Relaxed point defects in Rb2CdSn2S4 (Iba2)

Each is one defect in a periodic cell, named by the atoms that it adds and removes. Nearby atoms may have rearranged, and its site needn't be the most stable one. Unless it was free, the lattice is the bulk crystal's, which may come from another functional.

One Cd vacancy (Cd7Rb16S32Sn16, net moment 2 μB), relaxed in r2SCAN:
71
Lattice="7.3273 10.6282 0 7.3273 -10.6282 0 14.6546 0 -14.5425" pbc="T T T"
Rb 19.816 -4.097 -14.476
Rb 24.148 4.097 -14.476
Rb 16.114 -1.219 -14.422
Rb 27.85 1.219 -14.422
S 15.77 2.175 -12.554
S 20.867 8.453 -12.554
S 24.452 -3.63 -12.513
S 20.898 -1.757 -12.45
S 23.066 1.757 -12.45
S 19.511 3.63 -12.513
S 19.547 -6.979 -12.305
S 17.089 -3.649 -12.305
Sn 18.036 1.914 -11.201
Sn 18.6 8.714 -11.201
Cd 18.318 5.314 -11.035
Sn 14.662 -3.652 -10.896
Sn 21.969 -3.447 -10.919
Cd 21.982 0 -10.916
Sn 21.995 3.447 -10.919
Sn 14.647 3.652 -10.896
Cd 18.318 -5.314 -10.781
Sn 18.592 -8.718 -10.609
Sn 18.044 -1.91 -10.609
S 12.221 -3.656 -9.499
S 17.088 3.656 -9.499
S 20.912 1.77 -9.387
S 15.725 8.858 -9.387
S 17.106 -6.991 -9.314
S 19.53 -3.637 -9.314
S 15.787 -2.165 -9.24
S 13.523 2.165 -9.24
Rb 13.202 -1.226 -7.378
Rb 16.107 1.226 -7.378
Rb 12.472 -6.543 -7.348
Rb 20.438 -1.167 -7.273
Rb 8.871 1.167 -7.273
Rb 16.837 6.543 -7.348
Rb 16.76 -4.319 -7.041
Rb 12.549 4.319 -7.041
S 12.25 -3.679 -5.291
S 17.059 3.679 -5.291
S 13.563 -8.924 -5.235
S 8.419 -1.704 -5.235
S 15.811 -1.735 -5.095
S 13.498 1.735 -5.095
S 9.982 3.491 -5.028
S 12 7.137 -5.028
Sn 10.885 -8.815 -3.848
Cd 10.991 -5.314 -3.769
Sn 11.096 -1.813 -3.848
Sn 7.342 -3.453 -3.685
Sn 7.312 3.453 -3.685
Sn 14.605 -3.46 -3.573
Cd 7.327 0 -3.65
Cd 14.655 0 -3.612
Sn 14.704 3.46 -3.573
Cd 10.991 5.314 -3.507
Sn 11.104 1.828 -3.43
Sn 10.877 8.801 -3.43
S 9.948 -3.494 -2.274
S 4.706 3.494 -2.274
S 8.572 -8.977 -2.109
S 6.268 -1.747 -2.091
S 13.409 -1.652 -2.109
S 8.386 1.747 -2.091
S 12.21 3.67 -1.958
S 9.772 6.958 -1.958
Rb 9.465 -6.333 -0.216
Rb 5.189 6.333 -0.216
Rb 8.871 -1.167 -0.021
Rb 5.784 1.167 -0.021
